Relaxed surfaces of Sr2BeSi2O7 (C2/c)

Miller indices refer to the conventional cell with roughly a = 8.0 Å, b = 10.3 Å, c = 8.0 Å, beta = 111.0°. A slab's termination, or an adsorbate's site, needn't be the most stable one. Unless it was free, the lattice is the bulk crystal's, which may come from another functional.

A (110) slab (4 Be, 28 O, 8 Si and 8 Sr atoms), relaxed in r2SCAN:
48
Lattice="6.4798 0 0 -1.7392 7.6821 0 0 0 27.184" pbc="T T F"
O 0.367 1.098 7.777
O 2.551 7.648 7.859
Si 5.553 0.67 8.544
Sr 2.415 1.129 8.885
Sr 2.301 5.493 8.872
O 0.192 6.445 9.108
O 4.939 1.914 9.482
Be 5.601 3.299 9.498
O 0.693 3.442 9.62
O 4.722 4.596 9.665
O 4.2 7.176 9.779
Si -1.056 6.061 9.992
Si 1.097 3.562 11.193
O 2.311 2.441 11.412
O 1.81 5.007 11.419
O -0.752 6.107 11.597
O 1.384 7.664 11.78
Sr 5.648 0.674 12.042
Be 0.826 6.172 12.116
O -0.139 3.215 12.157
Sr 4.171 4.387 12.523
Si 2.591 1.274 12.591
O 1.249 1.083 13.446
O 3.844 1.888 13.441
O 0.897 5.794 13.743
O 3.491 6.599 13.738
Si 2.15 6.408 14.593
Sr 0.57 3.295 14.661
O 4.879 4.467 15.027
Be 3.915 1.51 15.068
Sr -0.907 7.008 15.142
O 3.357 0.018 15.404
O 5.493 1.575 15.587
O 2.931 2.675 15.764
O 2.43 5.241 15.772
Si 3.643 4.12 15.991
Si 5.797 1.621 17.192
O 0.54 0.506 17.405
O 0.019 3.086 17.519
O 4.047 4.24 17.564
Be -0.86 4.383 17.686
O -0.199 5.768 17.702
O 4.549 1.237 18.076
Sr 2.44 2.189 18.312
Sr 2.326 6.553 18.299
Si -0.812 7.012 18.64
O 2.19 0.034 19.325
O 4.374 6.584 19.407

A (021) slab (6 Be, 42 O, 12 Si and 12 Sr atoms), relaxed in r2SCAN:
72
Lattice="7.8879 0 0 1.0864 8.9614 0 0 0 29.0425" pbc="T T F"
O 2.254 2.765 7.685
Sr 2.106 5.012 8.139
O 7.789 4.564 8.658
O 1.77 0.312 9.018
Si 2.157 1.871 8.976
O 4.341 4.445 9.262
Be 4.727 2.967 9.521
O 6.216 2.55 9.82
O 3.576 1.988 9.859
Si 7.515 3.606 9.869
O 0.959 2.548 10.047
Sr 7.461 0.224 10.088
O 3.067 6.311 10.484
Si 4.463 5.373 10.591
O 5.682 6.42 10.628
O 8.392 6.737 10.8
Sr 4.526 8.703 10.865
O 7.406 4.314 11.348
Be 7.079 5.956 11.389
Si 1.897 6.76 11.606
O 5.833 0.1 11.941
O 4.37 4.46 11.92
O 2.212 8.343 11.916
Sr 2.108 3.35 12.218
Sr 5.818 2.621 12.594
O 3.523 1.444 12.908
O 2.047 5.825 12.899
O 6.803 6.489 12.972
Si 7.043 8.079 13.208
O 0.446 1.591 13.378
Be 1.862 8.928 13.421
Sr 4.375 6.046 14.087
O 8.398 8.259 14.09
Si 3.419 0.572 14.241
O 3.218 8.539 14.291
O 5.82 8.488 14.297
O 7.099 3.423 14.745
Si 0.525 2.377 14.801
O 1.813 3.372 14.751
O 4.52 3.652 14.953
Sr 8.544 5.865 14.955
Be 3.168 2.983 15.622
O 3.497 1.358 15.664
Si 5.875 3.832 15.835
O 0.421 1.505 16.134
O 6.115 5.423 16.07
O 2.983 6.086 16.144
Sr 6.014 0.328 16.449
Sr 2.922 8.561 16.825
O 5.998 2.85 17.101
O 2.818 3.568 17.127
O 8.548 7.451 17.123
Si 3.133 5.151 17.437
Be 5.839 5.955 17.653
O 5.512 7.597 17.694
Sr 0.504 3.208 18.178
O 4.526 5.175 18.243
O 7.237 5.491 18.415
Si 8.456 6.538 18.452
O 1.964 5.6 18.558
O 2.985 0.402 18.996
Sr 4.37 2.725 18.955
O 5.616 0.4 19.223
O 0.367 0.962 19.184
Si 5.403 8.305 19.173
Be 8.191 8.945 19.521
O 8.577 7.466 19.78
O 2.174 2.637 20.025
Si 1.787 1.078 20.067
O 5.129 7.347 20.385
Sr 2.925 6.899 20.904
O 1.69 0.185 21.358

A (22-1) slab (8 Be, 56 O, 16 Si and 16 Sr atoms), relaxed in r2SCAN with the first 38 atoms held:
96
Lattice="6.4798 0 0 1.3225 14.7806 0 0 0 28.2633" pbc="T T F"
Be 0.793 5.081 11.756
O 2.148 8.627 11.773
O 6.005 7.962 12.044
O 3.137 11.654 12.013
Si 1.054 2.31 12.078
Sr 5.306 10.5 12.261
O 7.131 12.544 12.369
O 2.351 1.507 12.787
Sr 4.175 3.55 12.894
O 6.344 2.397 13.143
O 3.476 6.088 13.111
Si 1.948 11.74 13.078
O 0.853 5.424 13.382
Be 2.208 8.969 13.399
O 1.294 10.333 13.566
O 3.791 9.176 13.865
O 4.406 14.069 13.916
Si 2.136 6.228 13.973
Sr 6.991 14.762 13.972
Si 2.604 0.797 14.29
Sr 5.552 7.044 14.291
O 1.657 7.737 14.347
O 2.273 12.63 14.399
O 4.769 11.473 14.697
O 3.887 1.602 14.881
Be 3.855 12.837 14.864
O 4.877 4.628 15.121
O 1.264 0.937 15.152
Si 4.115 10.066 15.185
Sr 0.566 3.475 15.369
O 2.39 5.518 15.477
O 5.412 9.262 15.894
Sr 7.237 11.305 16.002
Si 3.687 4.715 16.186
O 6.538 13.844 16.219
O 2.926 10.152 16.251
Be 3.947 1.944 16.507
O 3.915 13.179 16.49
Sr 2.303 13.782 7.745
Be 5.203 11.851 7.754
O 6.077 13.196 7.771
O 6.061 10.5 7.869
O 3.716 11.918 7.95
O 5.645 0.669 8.691
O 2.914 0.268 8.783
Si 5.726 14.428 8.77
O 6.478 3.304 9.1
Sr 2.418 3.003 9.254
O 4.082 4.823 9.264
Si 6.013 9.823 9.299
O 7.138 8.669 9.644
Sr 2.634 10.545 9.566
Be 5.965 1.817 9.744
Si 5.267 3.989 9.954
O 4.631 9.385 9.961
O 1.88 13.024 9.975
O 6.6 11.111 10.309
O 5.812 13.696 10.366
O 4.627 2.525 10.486
Si 7.011 12.649 10.691
O 0.706 1.353 10.804
Sr 3.957 6.863 10.812
O 1.359 6.328 10.854
Si 0.873 7.841 11.143
Sr 3.593 14.176 11.24
O 5.726 4.813 11.298
O 1.732 3.705 11.602
O 3.008 3.321 16.661
O 5.495 2.212 16.965
Sr 2.47 7.63 17.023
Si 5.191 13.965 17.12
O 3.382 0.697 17.41
Sr 0.783 0.162 17.451
O 4.035 5.672 17.459
Si 5.532 9.157 17.573
O 6.594 4.5 17.777
O 6.731 8.11 17.898
O 5.943 10.695 17.955
Si 5.953 3.037 18.309
O 4.183 8.782 18.289
O 1.432 12.421 18.302
Be 5.255 5.209 18.52
O 5.405 13.137 18.619
Sr 3.429 11.261 18.698
O 0.659 2.203 18.999
Sr 2.323 4.022 19.009
Si 6.53 11.983 18.964
O 4.742 3.721 19.163
O 1.826 6.757 19.481
Si 6.817 7.378 19.493
O 5.575 6.356 19.572
O 2.347 9.888 20.313
O 6.482 11.306 20.394
Sr 3.76 8.024 20.518
O 6.466 8.61 20.493
Be 7.34 9.955 20.509

A (130) slab (8 Be, 56 O, 16 Si and 16 Sr atoms), relaxed in r2SCAN:
96
Lattice="7.8765 0 0 -3.584 12.1655 0 0 0 29.2978" pbc="T T F"
O 3.793 9.199 7.747
Sr 3.45 6.902 8.019
O 1.261 7.559 8.328
O -2.065 7.46 9.089
Si 3.661 9.983 9.098
O 3.257 11.541 9.251
Be -1.687 8.874 9.607
Si 1.084 8.23 9.728
O 4.812 5.194 9.818
Sr 6.319 2.981 9.875
O -0.522 5.276 9.868
O 2.238 5.073 9.97
O -0.203 9.257 9.979
O -2.844 9.81 10.046
Si -1.782 6.247 10.124
O 2.441 9.213 10.072
Sr 1.16 11.453 10.485
Be 0.88 5.573 10.674
O 0.57 2.388 10.809
Si 3.537 4.648 10.804
O 3.889 3.063 10.937
O 1.104 7.207 11.012
Sr -3.058 12.091 11.126
O 6.112 1.036 11.498
O -1.875 6.849 11.624
O 3.087 0.636 11.994
Sr 3.658 7.945 12.035
Si 0.75 3.156 12.192
O 0.553 4.768 12.153
O 3.655 5.4 12.237
Be 3.435 2.276 12.31
Sr -0.234 8.276 12.784
O 0.976 10.824 12.907
Si 6.05 1.604 12.995
O 3.672 10.506 13.041
O -1.612 10.674 13.003
O 2.068 2.814 13.073
O -0.531 2.654 13.201
Si -0.337 11.746 13.225
O 4.736 2.478 13.343
Sr 5.965 4.998 13.409
Be 2.333 11.051 13.836
O 2.093 7.876 13.933
Si -2.903 10.183 13.963
O 6.256 0.48 14.149
Sr 2.049 5.295 14.116
O 5.148 8.571 14.054
O -0.304 6.487 14.594
O 3.165 0.175 14.704
O 4.482 6.182 15.148
Sr 0.813 1.367 15.182
O 2.006 10.257 15.243
Si 2.18 8.644 15.335
O -2.815 10.951 15.365
Be 4.822 7.777 15.462
Sr 4.773 1.664 15.889
O 6.002 4.184 15.955
O 3.393 4.008 16.096
Si -0.385 7.081 16.073
O 0.794 3.848 16.225
Si 4.688 5.058 16.303
O 0.89 8.154 16.295
O 3.482 8.321 16.257
O -1.698 8.004 16.391
Sr -0.488 10.551 16.514
Be -0.574 4.386 16.988
O 7.084 1.262 17.061
O 2.309 1.894 17.145
Si 2.112 3.506 17.106
O -0.225 6.026 17.304
Sr 3.496 10.882 17.263
O 1.153 11.978 17.674
O 4.626 5.626 17.8
Sr 2.336 6.736 18.172
O -1.827 11.62 18.286
O -1.028 3.599 18.361
Si 7.201 2.014 18.493
O 2.292 4.274 18.488
Be 1.982 1.089 18.624
Sr -1.883 7.375 18.813
Si 4.644 0.415 19.174
O 4.713 9.614 19.226
O 0.624 1.588 19.328
O 2.122 9.017 19.252
O -0.52 9.57 19.319
O 3.384 1.385 19.429
Sr 4.42 3.681 19.423
O 5.926 1.468 19.48
Si -1.807 10.598 19.57
Be 0.965 9.953 19.691
O 3.897 7.286 20.047
Si 3.493 8.845 20.199
O 1.343 11.368 20.209
O -1.984 11.268 20.97
Sr 3.704 11.925 21.279
O 3.361 9.628 21.551
